Relaxed surfaces of Ca2NiTeO6 (P21/c)

Miller indices refer to the conventional cell with roughly a = 5.5 Å, b = 5.6 Å, c = 9.5 Å, beta = 124.8°. A slab's termination, or an adsorbate's site, needn't be the most stable one. Unless it was free, the lattice is the bulk crystal's, which may come from another functional.

A (011) slab with OH added as an adsorbate (Ca16HNi8O49Te8, net moment 0.9 μB), relaxed in r2SCAN+U with the first 22 atoms held:
82
Lattice="10.838 0 0 -5.3608 9.5054 0 0 0 24.0445" pbc="T T F"
Ni 2.879 4.599 6.77
Ni 5.748 0.021 6.891
O 1.57 8.076 6.898
O 6.235 1.763 7.118
O 3.899 3.128 7.17
Ca 5.76 6.745 7.187
O -3.624 8.614 7.197
O 0.447 1.713 7.386
O 1.174 4.444 7.489
O 6.337 4.502 7.457
O 3.468 6.218 7.485
Ca -0.049 6.326 7.548
Ca 8.546 1.48 7.641
O -1.485 3.602 7.575
O -2.234 6.354 7.616
Ca 2.598 1.279 7.73
O 4.224 8.775 7.67
O -0.989 8.788 7.92
Te 5.475 3.111 8.341
Te 2.784 7.829 8.406
Te 0.069 3.138 8.513
Te -2.614 7.899 8.606
Ca 8.095 4.788 9.212
O 6.627 7.004 9.25
O 1.33 6.877 9.255
O 2.212 9.468 9.275
O 4.481 1.828 9.433
O 7.01 2.756 9.496
O -0.967 1.903 9.634
O 1.662 2.801 9.605
Ca 2.661 4.895 9.629
O -3.047 9.487 9.607
O 4.859 4.431 9.665
O -0.353 4.606 9.719
Ca 5.464 9.258 9.748
O 3.842 7.28 9.933
O -1.553 7.3 10.1
Ca -0.008 9.268 10.06
Ni 8.149 1.475 10.673
Ni 5.466 6.228 10.725
Ni 2.796 1.508 10.83
Ni 0.069 6.265 10.868
O 7.063 5.118 11.426
Ca 5.545 3.148 11.478
O 1.707 5.209 11.628
Ca 0.135 3.236 11.714
O 5.977 7.973 11.711
O 9.296 0.246 11.836
O 1.096 1.134 11.908
O 8.663 2.999 11.946
O 0.646 7.976 11.861
O 6.448 1.063 12.05
Ca 2.883 7.647 12.022
O 3.904 0.202 12.063
O 3.345 3.031 12.227
O -1.154 5.488 12.318
O 4.294 5.621 12.389
Ca -2.566 7.672 12.35
Te 8.099 4.553 12.917
Te 5.5 9.37 12.949
Te 2.799 4.666 13.141
Te 0.093 9.302 13.196
O 6.65 3.443 13.602
Ca 8.256 1.564 13.747
O 1.323 3.721 13.836
Ca 2.418 1.506 13.893
O 4.341 8.141 13.855
O -3.209 6.014 13.99
O 2.142 6.281 14.009
O -3.831 8.896 13.976
O -0.362 1.301 14.119
O -0.827 7.939 14.08
O 1.718 9.162 14.238
Ca -0.105 5.769 14.303
O 4.752 1.16 14.427
O -1.656 3.873 14.371
Ca 5.416 6.286 14.484
Ni 5.192 2.922 14.653
O 3.95 4.285 14.68
Ni 2.841 7.79 15.054
O 4.045 6.937 16.264
H 3.643 6.228 16.772

A (011) slab with O added as an adsorbate (Ca16Ni8O49Te8, net moment 2 μB), relaxed in r2SCAN+U with the first 22 atoms held:
81
Lattice="10.838 0 0 -5.3608 9.5054 0 0 0 24.0445" pbc="T T F"
Ni 2.879 4.599 6.77
Ni 5.748 0.021 6.891
O 1.57 8.076 6.898
O 6.235 1.763 7.118
O 3.899 3.128 7.17
Ca 5.76 6.745 7.187
O -3.624 8.614 7.197
O 0.447 1.713 7.386
O 1.174 4.444 7.489
O 6.337 4.502 7.457
O 3.468 6.218 7.485
Ca -0.049 6.326 7.548
Ca 8.546 1.48 7.641
O -1.485 3.602 7.575
O -2.234 6.354 7.616
Ca 2.598 1.279 7.73
O 4.224 8.775 7.67
O -0.989 8.788 7.92
Te 5.475 3.111 8.341
Te 2.784 7.829 8.406
Te 0.069 3.138 8.513
Te -2.614 7.899 8.606
Ca 8.099 4.783 9.224
O 1.342 6.868 9.261
O 6.628 7.013 9.255
O 2.214 9.455 9.293
O 4.472 1.833 9.434
O 7.006 2.748 9.492
O -0.966 1.907 9.636
O 1.668 2.802 9.602
Ca 2.661 4.886 9.619
O -3.047 9.487 9.62
O 4.862 4.43 9.668
O -0.345 4.605 9.725
Ca 5.458 9.264 9.734
O 3.867 7.269 9.907
Ca -0.025 9.288 10.048
O -1.548 7.313 10.097
Ni 8.152 1.483 10.691
Ni 5.488 6.222 10.724
Ni 2.787 1.523 10.827
Ni 0.058 6.269 10.867
O 7.086 5.137 11.42
Ca 5.594 3.178 11.487
O 1.732 5.247 11.645
O 5.947 7.977 11.731
O 9.309 0.224 11.804
Ca 0.064 3.262 11.764
O 0.632 7.995 11.824
O 1.098 1.177 11.945
O 8.598 3.005 11.942
Ca 2.856 7.658 11.906
O 3.905 0.232 12.116
O 6.458 1.08 12.092
O 3.356 3.021 12.244
O -1.117 5.498 12.314
Ca -2.567 7.679 12.345
O 4.302 5.6 12.37
Te 5.495 9.41 12.949
Te 8.118 4.588 12.953
Te 2.824 4.655 13.122
Te 0.127 9.285 13.192
O 6.563 3.584 13.631
O 4.304 7.962 13.73
Ca 8.235 1.676 13.815
Ca 2.503 1.44 13.884
O 1.329 3.8 13.864
O -3.196 6.118 13.919
O 2.118 6.374 14.006
O -3.849 8.903 13.967
O -0.473 1.222 14.147
O -0.79 7.942 14.093
O 1.827 9.082 14.167
O -1.682 3.906 14.361
Ca -0.192 5.717 14.386
Ca 5.5 6.185 14.429
O 4.86 1.132 14.485
Ni 5.175 2.918 14.68
O 3.938 4.304 14.681
Ni 2.95 7.717 14.896
O 3.972 7.106 16.042

A (011) slab with O added as an adsorbate (Ca16Ni8O49Te8), relaxed in r2SCAN+U with the first 22 atoms held:
81
Lattice="10.838 0 0 -5.3608 9.5054 0 0 0 24.0445" pbc="T T F"
Ni 2.879 4.599 6.77
Ni 5.748 0.021 6.891
O 1.57 8.076 6.898
O 6.235 1.763 7.118
O 3.899 3.128 7.17
Ca 5.76 6.745 7.187
O -3.624 8.614 7.197
O 0.447 1.713 7.386
O 1.174 4.444 7.489
O 6.337 4.502 7.457
O 3.468 6.218 7.485
Ca -0.049 6.326 7.548
Ca 8.546 1.48 7.641
O -1.485 3.602 7.575
O -2.234 6.354 7.616
Ca 2.598 1.279 7.73
O 4.224 8.775 7.67
O -0.989 8.788 7.92
Te 5.475 3.111 8.341
Te 2.784 7.829 8.406
Te 0.069 3.138 8.513
Te -2.614 7.899 8.606
Ca 8.117 4.78 9.223
O 1.327 6.888 9.272
O 6.628 7.035 9.278
O 2.223 9.464 9.29
O 4.465 1.822 9.413
O 7.005 2.774 9.497
O 1.662 2.781 9.607
O 4.843 4.441 9.636
Ca 2.64 4.882 9.61
O -3.049 9.463 9.646
O -0.973 1.912 9.653
O -0.343 4.61 9.718
Ca 5.44 9.274 9.837
O 3.846 7.276 9.918
Ca 0.008 9.27 10.041
O -1.531 7.302 10.088
Ni 8.123 1.517 10.725
Ni 5.446 6.188 10.661
Ni 2.771 1.492 10.846
Ni 0.077 6.259 10.898
O 7.126 5.194 11.421
Ca 5.575 3.274 11.479
O 1.683 5.127 11.607
Ca 0.12 3.178 11.719
O 9.246 0.255 11.93
O 1.048 1.016 11.891
O 6.295 1.156 11.87
O 5.752 7.853 11.858
O 0.663 8.028 11.944
O 8.664 3.048 11.964
Ca 2.926 7.632 11.989
O 3.833 0.081 12.2
O 3.355 2.954 12.222
O 4.269 5.529 12.243
Ca -2.756 7.643 12.152
O -1.085 5.567 12.369
Te 8.17 4.632 12.965
Te 2.803 4.602 13.092
Te 5.415 9.348 13.07
Te 0.14 9.467 13.146
O 6.625 3.571 13.598
Ca 2.355 1.431 13.906
Ca 8.441 1.821 13.923
O 1.368 3.664 13.859
O -3.196 6.163 13.888
O 2.2 6.223 13.929
O -3.872 8.807 13.976
Ca 5.471 6.28 14.083
O 4.217 8.147 14.096
O 1.785 9.502 14.084
O -0.273 1.332 14.167
O 4.714 1.229 14.403
O -1.669 3.969 14.418
O -0.47 7.985 14.425
Ca -0.041 5.618 14.458
O 4.002 4.374 14.624
Ni 5.216 2.978 14.66
Ni 2.331 7.878 14.857
O 0.468 7.66 15.516

A (011) slab with O added as an adsorbate (Ca16Ni8O49Te8), relaxed in r2SCAN+U with the first 22 atoms held:
81
Lattice="10.838 0 0 -5.3608 9.5054 0 0 0 24.0445" pbc="T T F"
Ni 2.879 4.599 6.77
Ni 5.748 0.021 6.891
O 1.57 8.076 6.898
O 6.235 1.763 7.118
O 3.899 3.128 7.17
Ca 5.76 6.745 7.187
O -3.624 8.614 7.197
O 0.447 1.713 7.386
O 1.174 4.444 7.489
O 6.337 4.502 7.457
O 3.468 6.218 7.485
Ca -0.049 6.326 7.548
Ca 8.546 1.48 7.641
O -1.485 3.602 7.575
O -2.234 6.354 7.616
Ca 2.598 1.279 7.73
O 4.224 8.775 7.67
O -0.989 8.788 7.92
Te 5.475 3.111 8.341
Te 2.784 7.829 8.406
Te 0.069 3.138 8.513
Te -2.614 7.899 8.606
Ca 8.102 4.783 9.228
O 1.337 6.872 9.259
O 6.626 7.018 9.258
O 2.214 9.46 9.288
O 4.478 1.828 9.434
O 7.005 2.749 9.494
O -0.967 1.909 9.643
O 1.67 2.798 9.595
Ca 2.657 4.886 9.619
O -3.044 9.483 9.621
O 4.859 4.431 9.666
O -0.349 4.605 9.721
Ca 5.462 9.266 9.754
O 3.858 7.272 9.915
Ca -0.018 9.276 10.041
O -1.542 7.313 10.098
Ni 8.148 1.478 10.689
Ni 5.477 6.22 10.714
Ni 2.791 1.524 10.822
Ni 0.066 6.266 10.871
O 7.078 5.153 11.417
Ca 5.594 3.18 11.481
O 1.7 5.208 11.627
Ca 0.046 3.231 11.749
O 9.293 0.227 11.837
O 0.673 8.006 11.835
O 5.92 7.955 11.76
O 1.089 1.146 11.902
O 8.569 3.014 11.94
Ca 2.902 7.645 11.95
O 3.918 0.22 12.098
O 6.464 1.093 12.13
O 3.362 3.019 12.225
O -1.123 5.488 12.312
Ca -2.583 7.689 12.333
O 4.252 5.617 12.368
Te 8.106 4.602 12.951
Te 5.496 9.41 12.966
Te 2.778 4.635 13.119
Te 0.116 9.29 13.187
O 6.518 3.65 13.627
Ca 8.267 1.69 13.807
O 1.308 3.712 13.828
Ca 2.454 1.485 13.881
O -3.197 6.137 13.914
O 4.344 8.058 13.872
O 2.075 6.29 13.998
O -3.822 8.93 13.957
O -0.424 1.286 14.116
O -0.763 7.928 14.092
O 1.83 9.11 14.219
Ca 5.474 6.147 14.328
O -1.718 3.902 14.368
Ca -0.193 5.684 14.375
O 4.846 1.119 14.487
Ni 5.163 2.905 14.665
O 3.9 4.274 14.671
Ni 2.845 7.743 14.913
O 3.779 6.79 16.02

A (011) slab with O2H added as an adsorbate (Ca16HNi8O50Te8, net moment 0.8 μB), relaxed in r2SCAN+U with the first 22 atoms held:
83
Lattice="10.838 0 0 -5.3608 9.5054 0 0 0 24.0445" pbc="T T F"
Ni 2.879 4.599 6.77
Ni 5.748 0.021 6.891
O 1.57 8.076 6.898
O 6.235 1.763 7.118
O 3.899 3.128 7.17
Ca 5.76 6.745 7.187
O -3.624 8.614 7.197
O 0.447 1.713 7.386
O 1.174 4.444 7.489
O 6.337 4.502 7.457
O 3.468 6.218 7.485
Ca -0.049 6.326 7.548
Ca 8.546 1.48 7.641
O -1.485 3.602 7.575
O -2.234 6.354 7.616
Ca 2.598 1.279 7.73
O 4.224 8.775 7.67
O -0.989 8.788 7.92
Te 5.475 3.111 8.341
Te 2.784 7.829 8.406
Te 0.069 3.138 8.513
Te -2.614 7.899 8.606
Ca 8.101 4.781 9.225
O 1.34 6.868 9.258
O 6.627 7.015 9.252
O 2.211 9.462 9.283
O 4.47 1.835 9.432
O 7.002 2.751 9.496
O -0.968 1.905 9.642
O 1.659 2.798 9.611
Ca 2.658 4.885 9.641
O -3.054 9.484 9.619
O 4.859 4.437 9.658
O -0.349 4.608 9.715
Ca 5.455 9.26 9.775
O 3.857 7.279 9.921
Ca -0.018 9.289 10.046
O -1.544 7.313 10.097
Ni 8.139 1.469 10.687
Ni 5.476 6.22 10.697
Ni 2.776 1.516 10.837
Ni 0.071 6.274 10.863
O 7.083 5.152 11.422
Ca 5.561 3.192 11.484
O 1.685 5.212 11.647
Ca 0.073 3.236 11.733
O 5.945 7.942 11.762
O 0.67 8.011 11.836
O 9.281 0.214 11.86
O 8.589 3.002 11.928
O 1.067 1.131 11.951
Ca 2.893 7.622 11.973
O 3.901 0.218 12.081
O 6.436 1.11 12.103
O 3.331 3.015 12.234
O -1.102 5.472 12.293
O 4.242 5.578 12.315
Ca -2.571 7.691 12.333
Te 8.137 4.588 12.933
Te 5.477 9.363 12.995
Te 2.769 4.641 13.141
Te 0.1 9.303 13.182
O 6.525 3.671 13.625
Ca 8.255 1.676 13.789
O 4.355 7.993 13.85
Ca 2.44 1.475 13.887
O 1.307 3.706 13.855
O -3.137 6.122 13.911
O -3.844 8.898 14.009
O 2.129 6.282 14.053
O -0.784 7.932 14.073
O -0.469 1.188 14.203
Ca 5.53 6.063 14.191
O 1.76 9.162 14.222
O -1.687 3.878 14.346
Ca -0.167 5.711 14.351
O 4.788 1.13 14.468
Ni 5.171 2.898 14.658
O 3.935 4.292 14.664
Ni 2.843 7.827 14.954
H 5.522 8.202 16.021
O 5.274 7.308 16.336
O 3.88 7.318 16.429

A (011) slab with O2H added as an adsorbate (Ca16HNi8O50Te8, net moment 0.6 μB), relaxed in r2SCAN+U with the first 22 atoms held:
83
Lattice="10.838 0 0 -5.3608 9.5054 0 0 0 24.0445" pbc="T T F"
Ni 2.879 4.599 6.77
Ni 5.748 0.021 6.891
O 1.57 8.076 6.898
O 6.235 1.763 7.118
O 3.899 3.128 7.17
Ca 5.76 6.745 7.187
O -3.624 8.614 7.197
O 0.447 1.713 7.386
O 1.174 4.444 7.489
O 6.337 4.502 7.457
O 3.468 6.218 7.485
Ca -0.049 6.326 7.548
Ca 8.546 1.48 7.641
O -1.485 3.602 7.575
O -2.234 6.354 7.616
Ca 2.598 1.279 7.73
O 4.224 8.775 7.67
O -0.989 8.788 7.92
Te 5.475 3.111 8.341
Te 2.784 7.829 8.406
Te 0.069 3.138 8.513
Te -2.614 7.899 8.606
Ca 8.101 4.782 9.221
O 1.337 6.87 9.257
O 6.626 7.013 9.25
O 2.211 9.464 9.281
O 4.47 1.835 9.43
O 7.004 2.752 9.496
O -0.968 1.903 9.642
O 1.66 2.798 9.609
Ca 2.658 4.887 9.639
O -3.051 9.485 9.616
O 4.859 4.438 9.659
O -0.348 4.609 9.714
Ca 5.459 9.26 9.772
O 3.851 7.28 9.925
Ca -0.017 9.288 10.048
O -1.545 7.31 10.097
Ni 8.14 1.467 10.687
Ni 5.474 6.222 10.698
Ni 2.778 1.513 10.839
Ni 0.075 6.277 10.864
O 7.085 5.151 11.426
Ca 5.559 3.188 11.482
O 1.69 5.21 11.645
Ca 0.086 3.236 11.727
O 5.951 7.948 11.748
O 0.674 8.014 11.84
O 9.276 0.214 11.874
O 1.068 1.129 11.939
O 8.603 3.001 11.927
Ca 2.896 7.623 11.993
O 3.903 0.215 12.07
O 6.437 1.112 12.097
O 3.335 3.017 12.237
O -1.101 5.472 12.293
O 4.251 5.584 12.322
Ca -2.568 7.691 12.331
Te 8.14 4.582 12.929
Te 5.484 9.357 12.987
Te 2.774 4.645 13.143
Te 0.097 9.311 13.183
O 6.544 3.649 13.625
Ca 8.272 1.662 13.784
Ca 2.419 1.482 13.893
O 1.311 3.709 13.856
O -3.134 6.109 13.921
O 4.379 8.023 13.903
O 2.136 6.277 14.048
O -3.83 8.891 13.995
O -0.785 7.935 14.071
O -0.433 1.207 14.191
Ca 5.527 6.076 14.198
O 1.746 9.185 14.228
O -1.675 3.874 14.345
Ca -0.159 5.717 14.348
O 4.765 1.139 14.457
Ni 5.177 2.9 14.659
O 3.947 4.296 14.664
Ni 2.809 7.836 14.974
H 5.319 8.242 15.824
O 3.859 7.19 16.448
O 5.22 7.432 16.378

A (011) slab with O2H added as an adsorbate (Ca16HNi8O50Te8, net moment 1 μB), relaxed in r2SCAN+U with the first 22 atoms held:
83
Lattice="10.838 0 0 -5.3608 9.5054 0 0 0 24.0445" pbc="T T F"
Ni 2.879 4.599 6.77
Ni 5.748 0.021 6.891
O 1.57 8.076 6.898
O 6.235 1.763 7.118
O 3.899 3.128 7.17
Ca 5.76 6.745 7.187
O -3.624 8.614 7.197
O 0.447 1.713 7.386
O 1.174 4.444 7.489
O 6.337 4.502 7.457
O 3.468 6.218 7.485
Ca -0.049 6.326 7.548
Ca 8.546 1.48 7.641
O -1.485 3.602 7.575
O -2.234 6.354 7.616
Ca 2.598 1.279 7.73
O 4.224 8.775 7.67
O -0.989 8.788 7.92
Te 5.475 3.111 8.341
Te 2.784 7.829 8.406
Te 0.069 3.138 8.513
Te -2.614 7.899 8.606
Ca 8.109 4.784 9.234
O 1.343 6.868 9.262
O 6.623 7.031 9.266
O 2.213 9.462 9.291
O 4.469 1.836 9.426
O 7.004 2.759 9.502
O -0.97 1.898 9.647
O 1.662 2.788 9.606
Ca 2.659 4.877 9.623
O -3.054 9.478 9.627
O 4.863 4.438 9.65
O -0.355 4.604 9.714
Ca 5.457 9.262 9.813
O 3.859 7.29 9.916
Ca -0.019 9.29 10.033
O -1.543 7.31 10.096
Ni 8.138 1.481 10.7
Ni 5.459 6.205 10.665
Ni 2.772 1.512 10.836
Ni 0.077 6.266 10.867
Ca 5.592 3.224 11.485
O 7.102 5.204 11.465
O 1.658 5.124 11.605
Ca 0.081 3.217 11.756
O 0.658 8.036 11.834
O 9.253 0.2 11.902
O 1.038 1.062 11.933
O 8.604 3.028 11.929
O 5.839 7.854 11.891
Ca 2.876 7.63 11.958
O 3.876 0.225 12.073
O 6.423 1.134 12.076
O 3.361 2.984 12.235
O 4.217 5.565 12.212
O -1.063 5.501 12.324
Ca -2.583 7.695 12.317
Te 8.185 4.613 12.961
Te 2.78 4.623 13.092
Te 5.428 9.361 13.052
Te 0.081 9.349 13.162
O 6.572 3.671 13.623
Ca 8.279 1.738 13.819
Ca 2.41 1.449 13.882
O 1.366 3.677 13.876
O -3.081 6.145 13.949
O 2.121 6.287 13.869
Ca 5.57 6.193 13.953
O -3.883 8.859 14.019
O -0.783 7.994 14.085
O 4.239 8.035 14.076
O -0.434 1.268 14.183
O 1.792 9.252 14.153
O 4.782 1.199 14.435
O -1.641 3.898 14.365
Ca -0.14 5.78 14.439
Ni 5.165 2.974 14.642
O 3.995 4.423 14.608
Ni 2.596 7.797 14.916
O 1.322 7.357 16.163
O 2.385 6.633 16.815
H 2.598 7.222 17.557

A (011) slab with O2H added as an adsorbate (Ca16HNi8O50Te8, net moment 1 μB), relaxed in r2SCAN+U with the first 22 atoms held:
83
Lattice="10.838 0 0 -5.3608 9.5054 0 0 0 24.0445" pbc="T T F"
Ni 2.879 4.599 6.77
Ni 5.748 0.021 6.891
O 1.57 8.076 6.898
O 6.235 1.763 7.118
O 3.899 3.128 7.17
Ca 5.76 6.745 7.187
O -3.624 8.614 7.197
O 0.447 1.713 7.386
O 1.174 4.444 7.489
O 6.337 4.502 7.457
O 3.468 6.218 7.485
Ca -0.049 6.326 7.548
Ca 8.546 1.48 7.641
O -1.485 3.602 7.575
O -2.234 6.354 7.616
Ca 2.598 1.279 7.73
O 4.224 8.775 7.67
O -0.989 8.788 7.92
Te 5.475 3.111 8.341
Te 2.784 7.829 8.406
Te 0.069 3.138 8.513
Te -2.614 7.899 8.606
Ca 8.102 4.783 9.225
O 1.34 6.873 9.269
O 6.632 7.008 9.25
O 2.21 9.457 9.291
O 4.472 1.833 9.433
O 7.003 2.752 9.497
O -0.968 1.91 9.643
O 1.66 2.798 9.615
Ca 2.654 4.884 9.633
O -3.049 9.485 9.619
O 4.856 4.434 9.662
O -0.343 4.61 9.719
Ca 5.462 9.265 9.756
O 3.865 7.268 9.905
O -1.543 7.314 10.099
Ca -0.024 9.286 10.056
Ni 8.14 1.478 10.686
Ni 5.482 6.218 10.7
Ni 2.766 1.51 10.845
Ni 0.062 6.277 10.875
O 7.084 5.151 11.426
Ca 5.573 3.194 11.487
Ca 0.062 3.238 11.737
O 1.703 5.232 11.658
O 5.941 7.953 11.723
O 9.267 0.218 11.832
O 8.587 3.001 11.932
Ca 2.882 7.624 11.914
O 0.659 8.017 11.87
O 1.056 1.129 11.954
O 3.875 0.205 12.09
O 6.417 1.108 12.118
O 3.343 3.006 12.248
O -1.11 5.477 12.302
O 4.257 5.585 12.339
Ca -2.591 7.674 12.322
Te 8.126 4.583 12.944
Te 5.446 9.343 12.971
Te 2.79 4.632 13.136
Te 0.069 9.325 13.202
O 6.539 3.634 13.634
Ca 8.269 1.691 13.815
O 4.274 7.996 13.798
Ca 2.384 1.45 13.902
O 1.32 3.719 13.861
O -3.152 6.116 13.921
O -3.888 8.845 13.996
O 2.115 6.279 14.093
O -0.785 7.943 14.104
O -0.458 1.17 14.198
Ca 5.525 6.175 14.256
O 1.733 9.236 14.276
O -1.683 3.881 14.35
Ca -0.201 5.695 14.37
O 4.727 1.159 14.462
Ni 5.154 2.922 14.666
O 3.942 4.344 14.682
Ni 2.724 7.814 14.898
H 5.276 8.501 16.01
O 4.981 7.652 16.395
O 3.575 7.821 16.523

A (011) slab with O2H added as an adsorbate (Ca16HNi8O50Te8, net moment 1 μB), relaxed in r2SCAN+U with the first 22 atoms held:
83
Lattice="10.838 0 0 -5.3608 9.5054 0 0 0 24.0445" pbc="T T F"
Ni 2.879 4.599 6.77
Ni 5.748 0.021 6.891
O 1.57 8.076 6.898
O 6.235 1.763 7.118
O 3.899 3.128 7.17
Ca 5.76 6.745 7.187
O -3.624 8.614 7.197
O 0.447 1.713 7.386
O 1.174 4.444 7.489
O 6.337 4.502 7.457
O 3.468 6.218 7.485
Ca -0.049 6.326 7.548
Ca 8.546 1.48 7.641
O -1.485 3.602 7.575
O -2.234 6.354 7.616
Ca 2.598 1.279 7.73
O 4.224 8.775 7.67
O -0.989 8.788 7.92
Te 5.475 3.111 8.341
Te 2.784 7.829 8.406
Te 0.069 3.138 8.513
Te -2.614 7.899 8.606
Ca 8.108 4.785 9.231
O 1.342 6.869 9.263
O 6.623 7.03 9.263
O 2.211 9.46 9.292
O 4.473 1.835 9.431
O 7.004 2.758 9.502
O 1.669 2.784 9.593
Ca 2.661 4.874 9.6
O -3.048 9.477 9.629
O -0.97 1.904 9.651
O 4.864 4.435 9.654
O -0.362 4.604 9.71
Ca 5.459 9.264 9.803
O 3.86 7.287 9.913
Ca -0.022 9.285 10.042
O -1.541 7.309 10.097
Ni 8.136 1.48 10.699
Ni 5.458 6.207 10.664
Ni 2.781 1.518 10.837
Ni 0.074 6.256 10.868
Ca 5.598 3.216 11.492
O 7.098 5.206 11.46
O 1.644 5.083 11.565
Ca 0.048 3.204 11.763
O 0.648 8.039 11.846
O 9.267 0.21 11.871
O 1.056 1.073 11.917
O 5.855 7.862 11.874
O 8.564 3.017 11.951
Ca 2.874 7.656 11.952
O 3.892 0.241 12.09
O 6.446 1.134 12.119
O 4.212 5.568 12.219
O 3.374 2.993 12.269
O -1.066 5.474 12.322
Ca -2.572 7.711 12.311
Te 8.164 4.615 12.966
Te 5.435 9.375 13.029
Te 2.75 4.642 13.065
Te 0.094 9.349 13.191
O 6.511 3.737 13.638
O 2.085 6.307 13.8
Ca 2.412 1.453 13.888
Ca 8.259 1.725 13.851
O 1.355 3.693 13.88
O -3.067 6.164 13.938
Ca 5.588 6.227 13.936
O 4.25 8.061 14.02
O -3.882 8.873 14.005
O -0.43 1.297 14.139
O -0.797 8.003 14.101
O 1.779 9.215 14.222
O -1.682 3.894 14.38
Ca -0.169 5.779 14.431
O 4.796 1.229 14.451
Ni 5.116 3.017 14.666
O 3.921 4.491 14.673
Ni 2.66 7.763 14.951
H 2.976 5.566 15.829
O 1.644 6.957 16.282
O 2.947 6.4 16.389

A (011) slab with OH added as an adsorbate (Ca16HNi8O49Te8, net moment 1 μB), relaxed in r2SCAN+U with the first 22 atoms held:
82
Lattice="10.838 0 0 -5.3608 9.5054 0 0 0 24.0445" pbc="T T F"
Ni 2.879 4.599 6.77
Ni 5.748 0.021 6.891
O 1.57 8.076 6.898
O 6.235 1.763 7.118
O 3.899 3.128 7.17
Ca 5.76 6.745 7.187
O -3.624 8.614 7.197
O 0.447 1.713 7.386
O 1.174 4.444 7.489
O 6.337 4.502 7.457
O 3.468 6.218 7.485
Ca -0.049 6.326 7.548
Ca 8.546 1.48 7.641
O -1.485 3.602 7.575
O -2.234 6.354 7.616
Ca 2.598 1.279 7.73
O 4.224 8.775 7.67
O -0.989 8.788 7.92
Te 5.475 3.111 8.341
Te 2.784 7.829 8.406
Te 0.069 3.138 8.513
Te -2.614 7.899 8.606
Ca 8.097 4.774 9.213
O 1.334 6.887 9.27
O 6.633 7.011 9.268
O 2.236 9.455 9.305
O 4.47 1.832 9.426
O 7.005 2.745 9.487
O 1.654 2.803 9.609
Ca 2.643 4.887 9.63
O -3.06 9.48 9.613
O -0.969 1.906 9.65
O 4.842 4.439 9.653
O -0.337 4.618 9.721
Ca 5.464 9.263 9.8
O 3.871 7.264 9.91
O -1.541 7.324 10.104
Ca 0.004 9.281 10.051
Ni 8.146 1.493 10.725
Ni 5.487 6.199 10.725
Ni 2.747 1.504 10.827
Ni 0.057 6.302 10.884
O 7.039 5.052 11.38
Ca 5.47 3.14 11.459
O 1.722 5.345 11.646
Ca 0.116 3.224 11.691
O 5.878 7.947 11.786
O 1.039 1.105 11.893
Ca 2.929 7.617 11.913
O 0.689 8.037 11.933
O 3.911 0.243 12.013
O 9.239 0.22 11.986
O 6.441 1.103 11.974
O 8.683 3.034 11.95
O 3.222 3.07 12.145
O -1.166 5.565 12.323
Ca -2.6 7.741 12.337
O 4.267 5.602 12.43
Te 8.098 4.604 12.913
Te 5.5 9.368 13.044
Te 2.745 4.657 13.134
Te 0.076 9.439 13.167
O 6.599 3.379 13.489
Ca 8.377 1.717 13.818
O 1.211 3.791 13.787
O -3.335 6.123 13.818
Ca 2.347 1.602 13.931
O -3.765 8.95 13.968
O -0.796 8.094 14.128
O 4.39 8.091 14.108
O -0.319 1.31 14.171
O 2.147 6.252 14.176
O 4.719 1.415 14.29
Ca -0.185 5.766 14.339
O 1.64 9.436 14.348
O -1.796 4.008 14.435
Ca 5.416 6.097 14.43
O 3.81 4.146 14.671
Ni 5.37 3.077 14.814
Ni 2.639 7.951 14.75
H 7.091 4.337 15.739
O 6.131 4.355 15.901

A (011) slab with O added as an adsorbate (Ca16Ni8O49Te8, net moment 2 μB), relaxed in r2SCAN+U with the first 22 atoms held:
81
Lattice="10.838 0 0 -5.3608 9.5054 0 0 0 24.0445" pbc="T T F"
Ni 2.879 4.599 6.77
Ni 5.748 0.021 6.891
O 1.57 8.076 6.898
O 6.235 1.763 7.118
O 3.899 3.128 7.17
Ca 5.76 6.745 7.187
O -3.624 8.614 7.197
O 0.447 1.713 7.386
O 1.174 4.444 7.489
O 6.337 4.502 7.457
O 3.468 6.218 7.485
Ca -0.049 6.326 7.548
Ca 8.546 1.48 7.641
O -1.485 3.602 7.575
O -2.234 6.354 7.616
Ca 2.598 1.279 7.73
O 4.224 8.775 7.67
O -0.989 8.788 7.92
Te 5.475 3.111 8.341
Te 2.784 7.829 8.406
Te 0.069 3.138 8.513
Te -2.614 7.899 8.606
Ca 8.096 4.774 9.201
O 1.342 6.872 9.268
O 6.638 7.006 9.265
O 2.233 9.452 9.308
O 4.464 1.836 9.419
O 7.001 2.75 9.5
O 1.653 2.799 9.607
O -3.062 9.475 9.618
O -0.978 1.922 9.665
O 4.851 4.443 9.65
O -0.347 4.613 9.722
Ca 2.648 4.877 9.654
Ca 5.452 9.269 9.819
O 3.874 7.266 9.906
Ca 0 9.296 10.03
O -1.536 7.324 10.099
Ni 5.485 6.203 10.696
Ni 2.748 1.503 10.824
Ni 8.136 1.484 10.772
Ni 0.066 6.293 10.86
O 7.077 5.098 11.41
Ca 5.494 3.179 11.467
Ca 0.066 3.205 11.711
O 1.692 5.303 11.672
O 5.893 7.893 11.821
O 9.274 0.183 11.927
O 1.033 1.091 11.885
Ca 2.925 7.613 11.909
O 0.704 8.037 11.886
O 3.927 0.236 12.012
O 6.424 1.15 12.002
O 3.237 3.046 12.124
O 8.599 2.978 12.07
O -1.106 5.51 12.297
O 4.219 5.61 12.329
Ca -2.59 7.76 12.309
Te 8.148 4.628 12.941
Te 5.486 9.36 13.036
Te 2.767 4.617 13.127
Te 0.113 9.411 13.133
O 6.358 3.828 13.546
O 1.252 3.745 13.813
Ca 2.317 1.586 13.936
O -3.183 6.181 13.856
O -3.775 8.941 13.957
Ca 8.379 1.807 14.127
O -0.767 8.085 14.104
O 4.398 8.064 14.092
O -0.317 1.296 14.174
Ca 5.501 6.084 14.155
O 2.192 6.194 14.202
O 4.675 1.397 14.264
Ca -0.154 5.774 14.344
O 1.693 9.384 14.268
O -1.717 4.018 14.423
O 3.95 4.084 14.584
Ni 5.48 2.887 14.807
Ni 2.659 7.903 14.758
O 6.785 2.509 15.732
